Relaxed structures from a DFT study of Cl on S's site in free-standing monolayer 1T-SnS2

They can include metastable forms and reference structures, such as a clean host or a free molecule. Learned potentials proposed many of the starting structures, and made any amorphous part.

A slab (ClS71Sn36, charge +2, net moment 1 μB), relaxed in r2SCAN+rVV10:
108
Lattice="21.931 0 0 -10.9655 18.9928 0 0 0 19" pbc="T T F"
S 3.718 4.258 7.941
S 18.21 4.258 7.938
S 10.965 16.808 7.938
S 1.794 1.074 7.999
S 5.483 1.063 8
S 9.143 1.079 8.032
S 12.785 1.078 8.031
S 16.445 1.063 7.997
S 20.135 1.074 7.998
S 0 4.182 8
S 7.338 4.24 8.049
S 14.59 4.24 8.047
S -1.837 7.383 8
S 1.835 7.383 8.001
S 16.416 7.402 8.049
S -3.68 10.544 8.034
S -0.001 10.548 8.006
S 3.678 10.544 8.034
S -5.501 13.699 8.033
S -1.838 13.711 8.01
S 1.835 13.71 8.009
S 5.499 13.698 8.032
S 9.139 13.682 8.048
S 12.79 13.682 8.049
S -7.318 16.876 7.999
S -3.658 16.883 8.005
S -0.002 16.892 8.008
S 3.655 16.882 8.003
S 7.316 16.876 7.998
S 10.964 4.244 8.084
S 5.513 7.401 8.05
S 9.148 7.393 8.111
S 12.78 7.393 8.11
S 7.328 10.539 8.086
S 10.964 10.537 8.111
S 14.6 10.539 8.086
Sn 1.93 3.225 9.347
Sn 19.999 3.224 9.344
Sn 10.964 18.874 9.344
Sn 5.512 3.169 9.471
Sn 9.148 3.166 9.54
Sn 12.781 3.166 9.538
Sn 16.417 3.169 9.469
Sn -0.001 6.346 9.455
Sn 3.672 6.355 9.472
Sn 18.257 6.355 9.471
Sn -1.829 9.506 9.471
Sn 1.826 9.506 9.471
Sn 5.488 9.505 9.544
Sn 16.44 9.505 9.542
Sn -3.652 12.664 9.497
Sn -0.001 12.667 9.471
Sn 3.649 12.664 9.497
Sn 7.305 12.652 9.54
Sn 14.624 12.652 9.541
Sn -5.474 15.821 9.469
Sn -1.824 15.823 9.471
Sn 1.821 15.823 9.47
Sn 5.472 15.821 9.467
Sn 9.125 15.8 9.47
Sn 12.804 15.799 9.471
Sn -7.298 18.984 9.453
Sn -3.647 18.987 9.469
Sn -0.001 18.987 9.495
Sn 3.645 18.987 9.466
Sn 7.296 18.984 9.45
Sn 7.323 6.339 9.559
Sn 10.964 6.335 9.59
Sn 14.606 6.338 9.556
Sn 9.14 9.495 9.591
Sn 12.789 9.495 9.59
Sn 10.964 12.647 9.556
S 3.612 2.125 10.897
S 18.316 2.125 10.894
S -1.821 5.231 10.896
S 1.818 5.231 10.897
S -0.001 8.426 10.942
S -0.001 14.772 10.939
S 3.653 14.784 10.949
S -5.496 17.945 10.941
S -1.838 17.931 10.95
S 1.837 17.931 10.948
S 5.494 17.945 10.939
S -9.173 17.966 10.895
S 9.171 17.967 10.894
Cl -0.001 2.11 10.959
S 7.287 2.094 10.966
S 10.965 2.086 10.994
S 14.642 2.093 10.964
S 5.456 5.26 10.96
S 9.126 5.258 11.032
S 12.803 5.258 11.031
S 16.473 5.26 10.958
S -3.631 8.429 10.967
S 3.629 8.43 10.968
S 7.29 8.44 11.033
S 14.639 8.439 11.031
S -5.464 11.619 10.996
S -1.818 11.601 10.951
S 1.816 11.602 10.951
S 5.461 11.619 10.996
S 9.128 11.625 11.031
S 12.8 11.625 11.031
S -7.308 14.8 10.966
S -3.655 14.784 10.951
S 7.306 14.8 10.965
S 10.964 14.802 10.958
S 10.965 8.441 11.062

A slab (ClS71Sn36, charge +1), relaxed in r2SCAN+rVV10:
108
Lattice="21.931 0 0 -10.9655 18.9928 0 0 0 19" pbc="T T F"
S 5.474 1.057 8.048
S 12.792 1.057 8.05
S 16.455 1.058 8.039
S 3.704 4.249 7.987
S 7.323 4.222 8.042
S 10.964 4.221 8.05
S 14.605 4.224 8.038
S 18.226 4.251 7.982
S 5.49 7.395 8.039
S 9.14 7.386 8.044
S 12.789 7.387 8.045
S 16.439 7.397 8.04
S 7.309 10.548 8.041
S 10.966 10.544 8.038
S 14.621 10.549 8.046
S 5.481 13.716 8.041
S 9.133 13.702 8.024
S 12.799 13.703 8.029
S 10.967 16.826 7.97
S -7.314 16.89 8.042
S 3.655 16.885 8.045
S 7.313 16.89 8.032
S 1.794 1.079 8.067
S 9.135 1.057 8.054
S 20.139 1.079 8.062
S 0.001 4.18 8.073
S -1.824 7.378 8.051
S 1.823 7.377 8.051
S -3.655 10.548 8.055
S -0.002 10.546 8.057
S 3.652 10.547 8.05
S -5.483 13.717 8.051
S -1.829 13.716 8.055
S 1.825 13.715 8.051
S -3.659 16.885 8.054
S -0.003 16.883 8.053
Sn 1.932 3.226 9.419
Sn 19.997 3.226 9.412
Sn 10.965 18.87 9.402
Sn 5.515 3.17 9.502
Sn 9.146 3.166 9.519
Sn 12.783 3.166 9.516
Sn 16.414 3.17 9.495
Sn -0.001 6.349 9.524
Sn 7.321 6.337 9.51
Sn 10.965 6.332 9.516
Sn 14.609 6.337 9.509
Sn 3.675 6.357 9.501
Sn 18.254 6.357 9.501
Sn -1.83 9.505 9.523
Sn 1.828 9.505 9.521
Sn 5.487 9.503 9.513
Sn 9.138 9.495 9.51
Sn 12.791 9.495 9.513
Sn 16.442 9.503 9.518
Sn 10.965 12.649 9.496
Sn -3.654 12.663 9.521
Sn -0.001 12.665 9.522
Sn 3.652 12.663 9.513
Sn 7.306 12.654 9.503
Sn 14.623 12.653 9.512
Sn -5.476 15.822 9.516
Sn -1.826 15.825 9.522
Sn 1.824 15.825 9.517
Sn 5.475 15.822 9.505
Sn 9.124 15.796 9.482
Sn 12.805 15.796 9.488
Sn -7.295 18.982 9.517
Sn -3.648 18.989 9.52
Sn -0.001 18.99 9.519
Sn 3.646 18.989 9.511
Sn 7.293 18.983 9.507
S 18.305 2.126 10.944
S 10.963 14.78 10.949
S -9.173 17.951 10.942
S 9.169 17.951 10.936
Cl -0.001 2.108 11.03
S 3.624 2.127 10.952
S 7.302 2.109 10.984
S 10.966 2.108 10.987
S 14.628 2.107 10.978
S -1.832 5.238 10.952
S 1.829 5.24 10.954
S 5.476 5.272 10.966
S 9.135 5.276 10.983
S 12.795 5.274 10.982
S 16.453 5.27 10.963
S -3.653 8.435 10.985
S 0 8.434 10.992
S 3.652 8.436 10.982
S 7.308 8.441 10.979
S 10.964 8.443 10.98
S 14.62 8.439 10.981
S -5.484 11.608 10.986
S -1.827 11.606 10.99
S 1.828 11.607 10.987
S 5.483 11.61 10.979
S 9.138 11.612 10.971
S 12.789 11.611 10.974
S -7.317 14.779 10.976
S -3.658 14.774 10.988
S 0.001 14.773 10.988
S 3.658 14.774 10.979
S 7.314 14.779 10.967
S -5.491 17.94 10.987
S -1.83 17.937 10.988
S 1.831 17.937 10.983
S 5.49 17.939 10.977

A slab (ClS71Sn36, net moment 1 μB), relaxed in r2SCAN+rVV10:
108
Lattice="21.931 0 0 -10.9655 18.9928 0 0 0 19" pbc="T T F"
S 16.45 1.055 8.047
S 14.614 4.225 8.045
S 3.706 4.254 7.982
S 18.213 4.257 7.977
S -1.826 7.385 8.049
S 5.496 7.398 8.049
S 16.442 7.39 8.046
S 9.135 13.7 8.048
S 10.963 16.824 7.982
S 7.324 16.889 8.048
S 5.486 1.04 8.059
S 12.794 1.043 8.07
S 1.801 1.071 8.063
S 9.14 1.052 8.077
S 20.141 1.05 8.051
S 0.023 4.191 8.052
S 7.34 4.224 8.051
S 10.961 4.222 8.064
S 1.829 7.371 8.051
S 9.146 7.379 8.059
S 12.79 7.388 8.059
S 10.976 10.548 8.059
S -3.644 10.557 8.073
S -0.006 10.556 8.074
S 3.664 10.555 8.07
S 7.307 10.554 8.062
S 14.618 10.555 8.066
S -5.479 13.716 8.078
S -1.823 13.709 8.087
S 1.828 13.716 8.082
S 5.484 13.707 8.068
S 12.806 13.69 8.051
S -7.296 16.887 8.058
S -3.658 16.884 8.082
S 0.008 16.882 8.085
S 3.647 16.885 8.071
Sn 1.934 3.225 9.402
Sn 20.001 3.224 9.398
Sn 10.967 18.873 9.404
Sn 5.517 3.168 9.508
Sn 9.149 3.165 9.536
Sn 12.789 3.165 9.532
Sn 16.421 3.168 9.5
Sn -0.001 6.343 9.516
Sn 7.323 6.334 9.521
Sn 10.969 6.331 9.531
Sn 14.615 6.335 9.518
Sn 3.676 6.354 9.504
Sn 18.26 6.354 9.502
Sn -5.485 9.5 9.534
Sn -1.826 9.5 9.535
Sn 1.829 9.5 9.535
Sn 5.49 9.501 9.531
Sn 9.142 9.494 9.531
Sn 12.795 9.494 9.532
Sn -7.305 12.653 9.537
Sn -3.651 12.66 9.55
Sn 3.656 12.662 9.543
Sn 7.31 12.654 9.53
Sn 10.969 12.65 9.521
Sn -5.474 15.821 9.543
Sn 5.481 15.824 9.532
Sn 9.129 15.799 9.502
Sn 12.808 15.798 9.508
Sn -7.293 18.983 9.526
Sn -3.645 18.988 9.543
Sn 0.004 18.989 9.548
Sn 3.652 18.989 9.532
Sn 7.3 18.987 9.514
Sn 0.003 12.662 9.552
Sn -1.822 15.824 9.557
Sn 1.829 15.825 9.551
S 18.292 2.123 10.95
S 1.831 5.232 10.948
S 9.176 17.956 10.947
Cl 0.022 2.097 11.022
S 3.61 2.125 10.954
S 7.31 2.109 11.002
S 10.961 2.108 11.01
S 14.642 2.108 10.993
S -1.83 5.255 10.95
S 5.476 5.281 10.974
S 9.138 5.275 10.998
S 12.799 5.284 10.996
S 16.46 5.269 10.968
S -3.643 8.423 10.995
S -0.008 8.419 11
S 3.663 8.425 10.996
S 7.304 8.434 10.996
S 10.975 8.436 10.999
S 14.616 8.432 10.998
S -5.484 11.612 11.012
S -1.824 11.597 11.015
S 1.831 11.607 11.013
S 5.487 11.605 11.004
S 9.141 11.617 10.996
S 12.793 11.607 10.998
S -7.309 14.774 11.001
S -3.664 14.768 11.02
S 0.011 14.766 11.023
S 3.657 14.769 11.011
S 7.329 14.775 10.993
S 10.957 14.776 10.974
S -5.49 17.942 11.008
S -1.828 17.947 11.02
S 1.838 17.939 11.012
S -9.172 17.969 10.955
S 5.497 17.955 10.997

A slab (ClS71Sn36, net moment 1 μB), relaxed in r2SCAN+rVV10:
108
Lattice="21.931 0 0 -10.9655 18.9928 0 0 0 19" pbc="T T F"
S 5.487 1.059 8.041
S 16.442 1.057 8.046
S 7.324 4.214 8.03
S 10.965 4.22 8.044
S 14.604 4.211 8.031
S 18.221 4.249 7.972
S 3.71 4.253 7.968
S -1.835 7.389 8.038
S 1.835 7.391 8.039
S 5.484 7.405 8.032
S 9.148 7.393 8.04
S 12.782 7.392 8.038
S 16.447 7.403 8.029
S 10.963 10.541 8.042
S 14.62 10.553 8.045
S 9.122 13.71 8.042
S 12.804 13.71 8.038
S 10.962 16.824 7.988
S -7.315 16.875 8.047
S 1.778 1.079 8.06
S 9.13 1.056 8.054
S 12.8 1.055 8.057
S 20.149 1.079 8.063
S -0.002 4.165 8.053
S -3.654 10.545 8.054
S 3.653 10.545 8.06
S 0 10.552 8.062
S 7.309 10.553 8.051
S -5.49 13.723 8.056
S -1.82 13.722 8.067
S 1.82 13.721 8.071
S 5.487 13.723 8.065
S -3.656 16.881 8.061
S 0 16.872 8.068
S 3.656 16.881 8.068
S 7.31 16.873 8.054
Sn 1.936 3.229 9.395
Sn 19.994 3.226 9.402
Sn 10.965 18.874 9.42
Sn 5.512 3.168 9.489
Sn 9.144 3.166 9.513
Sn 12.784 3.166 9.515
Sn 16.415 3.168 9.493
Sn 0.001 6.345 9.51
Sn 7.32 6.336 9.501
Sn 10.965 6.332 9.51
Sn 14.611 6.336 9.5
Sn 3.675 6.357 9.491
Sn 18.257 6.355 9.489
Sn -1.829 9.502 9.521
Sn 1.827 9.502 9.523
Sn 5.487 9.502 9.519
Sn 9.139 9.495 9.514
Sn 12.791 9.496 9.51
Sn 16.443 9.502 9.513
Sn -3.655 12.663 9.528
Sn -0.001 12.664 9.537
Sn 3.653 12.662 9.535
Sn 7.307 12.655 9.524
Sn 10.964 12.651 9.508
Sn 14.622 12.655 9.517
Sn -5.479 15.824 9.524
Sn -1.826 15.826 9.535
Sn 1.825 15.826 9.54
Sn 5.477 15.823 9.533
Sn 9.124 15.799 9.507
Sn 12.803 15.799 9.501
Sn -7.299 18.986 9.518
Sn -3.65 18.99 9.521
Sn -0.001 18.991 9.528
Sn 3.649 18.989 9.526
Sn 7.297 18.985 9.524
S 18.303 2.149 10.95
S 3.627 2.151 10.946
S -1.844 5.231 10.944
S 1.845 5.23 10.943
Cl -0.002 2.104 11.032
S 7.301 2.113 10.978
S 10.964 2.122 10.989
S 14.627 2.114 10.982
S 5.469 5.267 10.954
S 9.142 5.273 10.977
S 12.789 5.273 10.976
S 16.462 5.268 10.955
S -3.654 8.432 10.978
S -0.001 8.44 10.989
S 3.651 8.431 10.982
S 7.31 8.444 10.98
S 10.966 8.44 10.978
S 14.621 8.446 10.976
S -5.492 11.6 10.989
S -1.824 11.597 10.998
S 1.819 11.596 11.001
S 5.49 11.599 10.997
S 9.133 11.601 10.984
S 12.798 11.602 10.98
S -7.316 14.777 10.985
S -3.66 14.781 10.998
S -0.003 14.772 11.006
S 3.657 14.78 11.006
S 7.314 14.776 10.993
S 10.966 14.785 10.968
S -9.181 17.943 10.956
S -5.481 17.938 10.992
S -1.839 17.937 10.997
S 1.835 17.938 11.001
S 5.479 17.938 11
S 9.181 17.943 10.96

A slab (ClS71Sn36, charge +1), relaxed in HSE06:
108
Lattice="21.9573 0 0 -10.9787 19.0156 0 0 0 19" pbc="T T F"
S 7.334 4.227 8.042
S 14.623 4.227 8.042
S 3.712 4.255 7.983
S 18.245 4.255 7.983
S 5.499 7.407 8.043
S 9.153 7.397 8.049
S 12.804 7.397 8.049
S 16.459 7.406 8.042
S 9.143 13.72 8.046
S 12.813 13.72 8.045
S 10.979 16.844 7.988
S 1.792 1.077 8.077
S 5.482 1.056 8.053
S 9.148 1.055 8.061
S 12.81 1.055 8.062
S 16.475 1.056 8.054
S 20.165 1.076 8.078
S 0 4.181 8.075
S 10.979 4.226 8.053
S -1.826 7.388 8.052
S 1.827 7.388 8.052
S -3.659 10.564 8.061
S 0 10.561 8.065
S 3.659 10.564 8.063
S 7.32 10.565 8.056
S 10.978 10.56 8.051
S 14.638 10.564 8.054
S -5.49 13.734 8.062
S -1.829 13.733 8.069
S 1.83 13.734 8.07
S 5.49 13.734 8.065
S -7.323 16.909 8.054
S -3.661 16.903 8.066
S 0.001 16.901 8.07
S 3.662 16.903 8.068
S 7.323 16.909 8.056
Sn 1.939 3.232 9.398
Sn 20.017 3.232 9.398
Sn 10.979 18.89 9.404
Sn 5.524 3.173 9.486
Sn 9.158 3.17 9.506
Sn 12.799 3.17 9.506
Sn 16.433 3.173 9.487
Sn 7.33 6.345 9.496
Sn 10.979 6.34 9.504
Sn 14.627 6.345 9.496
Sn 0 6.356 9.507
Sn 3.681 6.366 9.486
Sn 18.276 6.366 9.485
Sn -5.495 9.515 9.506
Sn -1.831 9.516 9.511
Sn 1.831 9.516 9.511
Sn 5.495 9.515 9.508
Sn 9.15 9.507 9.506
Sn 12.807 9.507 9.505
Sn -7.316 12.668 9.508
Sn -3.657 12.678 9.516
Sn 0 12.68 9.521
Sn 3.658 12.678 9.518
Sn 7.316 12.668 9.51
Sn 10.979 12.664 9.5
Sn -5.482 15.841 9.513
Sn -1.827 15.844 9.521
Sn 1.827 15.844 9.523
Sn 5.482 15.841 9.515
Sn 9.136 15.814 9.49
Sn 12.822 15.814 9.489
Sn -7.303 19.006 9.509
Sn -3.651 19.012 9.512
Sn 0 19.013 9.516
Sn 3.651 19.012 9.514
Sn 7.303 19.006 9.511
S 3.631 2.134 10.921
S 18.327 2.134 10.922
S -1.834 5.246 10.92
S 1.833 5.245 10.92
S 5.483 5.278 10.934
S 16.475 5.278 10.934
S 10.979 14.797 10.938
S -9.18 17.974 10.924
S 9.182 17.974 10.925
Cl 0.001 2.111 11.017
S 7.312 2.114 10.956
S 10.979 2.113 10.963
S 14.645 2.114 10.957
S 9.146 5.282 10.954
S 12.811 5.282 10.954
S -3.657 8.444 10.955
S 0 8.441 10.963
S 3.656 8.444 10.956
S 7.317 8.448 10.955
S 14.64 8.448 10.954
S 10.979 8.45 10.956
S -5.489 11.62 10.963
S -1.83 11.616 10.968
S 1.829 11.616 10.969
S 5.489 11.619 10.965
S 9.15 11.622 10.957
S 12.808 11.622 10.956
S -7.323 14.796 10.958
S -3.662 14.791 10.969
S 0 14.789 10.974
S 3.662 14.791 10.971
S 7.324 14.796 10.96
S -5.497 17.964 10.965
S -1.832 17.96 10.969
S 1.832 17.961 10.97
S 5.497 17.964 10.967

A slab (ClS71Sn36, net moment 1 μB), relaxed in HSE06:
108
Lattice="21.9573 0 0 -10.9787 19.0156 0 0 0 19" pbc="T T F"
S 5.495 1.064 8.046
S 16.462 1.064 8.044
S 7.334 4.219 8.04
S 14.623 4.219 8.039
S 3.714 4.257 7.983
S 18.243 4.258 7.981
S -1.839 7.395 8.047
S 1.839 7.395 8.047
S 5.491 7.411 8.039
S 9.159 7.4 8.047
S 12.798 7.401 8.048
S 16.466 7.411 8.04
S 7.32 10.563 8.049
S 10.979 10.552 8.046
S 9.136 13.724 8.036
S 12.822 13.724 8.038
S 10.979 16.842 7.98
S -7.322 16.895 8.044
S 7.322 16.895 8.042
S 1.779 1.087 8.069
S 9.141 1.06 8.054
S 12.816 1.06 8.053
S 20.179 1.086 8.068
S 0 4.166 8.07
S 10.978 4.227 8.051
S -3.659 10.555 8.055
S 0 10.56 8.056
S 3.658 10.554 8.053
S 14.637 10.563 8.05
S -5.496 13.738 8.053
S -1.823 13.737 8.055
S 1.822 13.737 8.054
S 5.496 13.737 8.05
S -3.662 16.904 8.055
S -0.001 16.894 8.054
S 3.661 16.904 8.052
Sn 1.941 3.233 9.399
Sn 20.015 3.233 9.397
Sn 10.979 18.89 9.398
Sn 5.523 3.172 9.486
Sn 9.157 3.17 9.504
Sn 12.8 3.17 9.503
Sn 16.434 3.172 9.485
Sn 7.329 6.344 9.497
Sn 10.979 6.34 9.504
Sn 14.628 6.344 9.497
Sn 0 6.352 9.506
Sn 3.68 6.366 9.486
Sn 18.278 6.366 9.486
Sn -5.495 9.514 9.504
Sn -1.83 9.514 9.505
Sn 1.83 9.514 9.504
Sn 5.495 9.515 9.503
Sn 9.15 9.507 9.502
Sn 12.807 9.507 9.503
Sn -7.316 12.669 9.502
Sn -3.658 12.678 9.507
Sn 0 12.679 9.508
Sn 3.658 12.678 9.505
Sn 7.316 12.669 9.5
Sn 10.979 12.666 9.494
Sn -5.484 15.843 9.503
Sn -1.828 15.845 9.508
Sn 1.827 15.845 9.506
Sn 5.484 15.843 9.499
Sn 9.135 15.816 9.482
Sn 12.822 15.816 9.483
Sn -7.307 19.008 9.504
Sn -3.654 19.012 9.504
Sn 0 19.013 9.506
Sn 3.654 19.012 9.502
Sn 7.307 19.008 9.502
S 3.634 2.15 10.925
S 18.323 2.149 10.923
S -1.851 5.24 10.925
S 1.85 5.24 10.926
S 5.477 5.275 10.936
S 16.481 5.274 10.935
S 7.321 14.794 10.95
S 10.978 14.804 10.932
S -9.194 17.961 10.923
S 9.193 17.961 10.922
Cl -0.001 2.108 11.02
S 7.315 2.112 10.954
S 10.979 2.12 10.96
S 14.642 2.112 10.953
S 9.155 5.278 10.955
S 12.802 5.278 10.955
S -3.657 8.447 10.954
S 3.657 8.448 10.954
S 0 8.456 10.961
S 7.319 8.459 10.954
S 10.978 8.452 10.954
S 14.638 8.458 10.955
S -5.497 11.617 10.959
S -1.823 11.614 10.96
S 1.823 11.614 10.959
S 5.496 11.617 10.957
S 9.142 11.618 10.952
S 12.814 11.618 10.953
S -7.322 14.794 10.952
S -3.661 14.799 10.959
S 0 14.79 10.96
S 3.662 14.799 10.956
S -5.485 17.957 10.959
S -1.838 17.956 10.959
S 1.839 17.955 10.958
S 5.485 17.956 10.957

A slab (ClS71Sn36, charge -1, net moment 2 μB), relaxed in r2SCAN+rVV10:
108
Lattice="21.931 0 0 -10.9655 18.9928 0 0 0 19" pbc="T T F"
S 5.48 1.055 8.029
S 9.14 1.061 8.041
S 12.794 1.052 8.038
S 16.454 1.068 8.029
S 20.137 1.076 8.042
S 3.698 4.248 7.967
S 7.335 4.22 8.016
S 10.96 4.217 8.025
S 14.617 4.22 8.017
S 18.219 4.251 7.966
S -1.823 7.399 8.033
S 1.825 7.387 8.031
S 5.492 7.412 8.018
S 9.142 7.392 8.018
S 12.793 7.4 8.021
S 16.443 7.404 8.019
S 10.975 10.548 8.023
S -3.643 10.554 8.046
S 3.66 10.554 8.044
S 7.303 10.553 8.029
S 14.618 10.553 8.033
S -5.477 13.729 8.047
S 5.48 13.721 8.042
S 9.134 13.717 8.022
S 12.803 13.707 8.023
S 10.962 16.82 7.97
S -7.3 16.882 8.034
S -3.66 16.878 8.049
S 3.648 16.879 8.047
S 7.323 16.883 8.032
S 1.803 1.095 8.051
S 0.021 4.183 8.051
S -0.007 10.552 8.05
S -1.824 13.721 8.056
S 1.828 13.729 8.055
S 0.009 16.878 8.054
Sn 1.936 3.23 9.405
Sn 20.002 3.229 9.4
Sn 10.968 18.876 9.401
Sn 7.317 0 9.51
Sn 10.968 0.001 9.515
Sn 14.619 0.001 9.509
Sn 5.516 3.173 9.483
Sn 9.147 3.169 9.499
Sn 12.787 3.169 9.498
Sn 16.42 3.172 9.484
Sn 0.001 6.348 9.508
Sn 7.321 6.339 9.486
Sn 10.967 6.335 9.491
Sn 14.613 6.339 9.488
Sn -3.671 6.359 9.485
Sn 3.676 6.36 9.484
Sn -5.486 9.505 9.506
Sn -1.827 9.506 9.514
Sn 1.829 9.505 9.514
Sn 5.489 9.506 9.502
Sn 9.141 9.499 9.494
Sn 12.794 9.499 9.497
Sn -7.306 12.658 9.507
Sn -3.652 12.666 9.522
Sn 0.002 12.667 9.526
Sn 3.656 12.666 9.518
Sn 7.309 12.658 9.504
Sn 10.968 12.654 9.492
Sn -9.123 15.802 9.491
Sn -5.476 15.827 9.515
Sn -1.824 15.829 9.525
Sn 1.828 15.83 9.525
Sn 5.481 15.828 9.512
Sn 9.128 15.802 9.488
Sn -7.296 18.987 9.507
Sn 7.303 18.991 9.505
S 3.623 2.141 10.944
S 18.288 2.141 10.943
S 1.836 5.235 10.945
S -1.833 5.254 10.947
S 16.451 5.268 10.948
S -9.161 17.948 10.949
S 9.169 17.937 10.945
Cl 0.024 2.127 11.034
S 7.314 2.123 10.971
S 10.959 2.121 10.976
S 14.634 2.123 10.97
S 5.484 5.278 10.95
S 9.139 5.273 10.961
S 12.794 5.282 10.963
S -3.647 8.441 10.975
S -0.007 8.44 10.985
S 3.666 8.441 10.974
S 7.307 8.445 10.963
S 10.973 8.446 10.962
S 14.612 8.444 10.967
S -5.484 11.607 10.986
S -1.827 11.598 10.992
S 1.832 11.606 10.992
S 5.487 11.598 10.98
S 9.143 11.607 10.968
S 12.791 11.599 10.969
S -7.307 14.782 10.977
S -3.664 14.781 10.992
S 0.009 14.78 10.996
S 3.655 14.78 10.989
S 7.326 14.781 10.975
S 10.958 14.781 10.954
S -5.488 17.936 10.983
S -1.828 17.946 10.989
S 1.832 17.937 10.987
S 5.494 17.947 10.982

A slab (ClS71Sn36, charge -2, net moment 1 μB), relaxed in r2SCAN+rVV10:
108
Lattice="21.931 0 0 -10.9655 18.9928 0 0 0 19" pbc="T T F"
S 5.488 1.042 8.035
S 12.793 1.044 8.049
S 20.136 1.042 8.026
S 1.812 1.09 8.047
S 16.452 1.066 8.03
S 0.048 4.2 8.039
S 7.352 4.226 8.039
S 14.625 4.226 8.033
S 3.7 4.253 7.973
S 18.206 4.257 7.971
S -1.822 7.399 8.038
S 1.829 7.374 8.038
S 5.502 7.41 8.041
S 16.441 7.391 8.034
S 9.138 13.71 8.035
S 12.805 13.688 8.033
S 10.957 16.82 7.967
S -7.283 16.883 8.035
S 3.639 16.882 8.049
S 7.335 16.885 8.03
S 9.145 1.064 8.057
S 10.955 4.222 8.052
S 9.146 7.381 8.05
S 12.793 7.398 8.05
S 10.985 10.546 8.05
S -3.634 10.557 8.056
S -0.013 10.556 8.057
S 3.676 10.556 8.058
S 7.302 10.551 8.053
S 14.611 10.552 8.054
S -5.475 13.725 8.058
S -1.822 13.71 8.064
S 1.831 13.726 8.063
S 5.483 13.706 8.051
S -3.663 16.881 8.057
S 0.018 16.882 8.062
Sn 1.936 3.228 9.401
Sn 20.009 3.223 9.403
Sn 10.968 18.876 9.394
Sn 7.319 -0.001 9.523
Sn 10.971 0 9.529
Sn 14.623 -0.001 9.515
Sn 18.273 -0.001 9.501
Sn 5.517 3.169 9.497
Sn 9.15 3.167 9.525
Sn 12.792 3.166 9.521
Sn 16.426 3.168 9.492
Sn 0.002 6.342 9.512
Sn 7.323 6.336 9.517
Sn 10.971 6.332 9.526
Sn 14.618 6.336 9.512
Sn -3.666 6.353 9.496
Sn 3.678 6.356 9.499
Sn -5.482 9.502 9.524
Sn -1.824 9.501 9.522
Sn 1.831 9.5 9.523
Sn 5.491 9.503 9.526
Sn 9.144 9.497 9.526
Sn 12.797 9.496 9.527
Sn -7.303 12.656 9.524
Sn -3.649 12.662 9.533
Sn 0.005 12.663 9.535
Sn 3.659 12.664 9.529
Sn 7.312 12.658 9.522
Sn 10.971 12.654 9.512
Sn -9.12 15.803 9.492
Sn -5.473 15.825 9.522
Sn -1.822 15.827 9.535
Sn 1.832 15.828 9.531
Sn 5.485 15.829 9.516
Sn 9.131 15.802 9.491
Sn -7.295 18.986 9.509
S 3.611 2.129 10.95
S 9.172 17.936 10.943
Cl 0.046 2.108 11.033
S 7.322 2.115 10.991
S 10.953 2.11 10.999
S 14.648 2.114 10.983
S 18.267 2.122 10.951
S 1.837 5.23 10.951
S -1.83 5.28 10.96
S 5.484 5.285 10.975
S 9.14 5.268 10.994
S 12.801 5.288 10.994
S 16.456 5.263 10.964
S -3.635 8.433 10.988
S -0.014 8.43 10.994
S 3.676 8.433 10.993
S 7.3 8.44 10.995
S 10.984 8.443 10.997
S 14.609 8.437 10.994
S -5.479 11.617 11.004
S -1.824 11.594 11.002
S 1.835 11.614 11.004
S 5.486 11.6 10.999
S 9.146 11.619 10.993
S 12.795 11.601 10.992
S -7.299 14.779 10.987
S -3.669 14.774 11.003
S 0.019 14.774 11.006
S 3.65 14.774 10.997
S 7.339 14.779 10.986
S 10.953 14.778 10.964
S -5.487 17.933 10.992
S -1.824 17.949 11.003
S 1.836 17.933 10.997
S -9.158 17.96 10.951
S 5.501 17.956 10.986
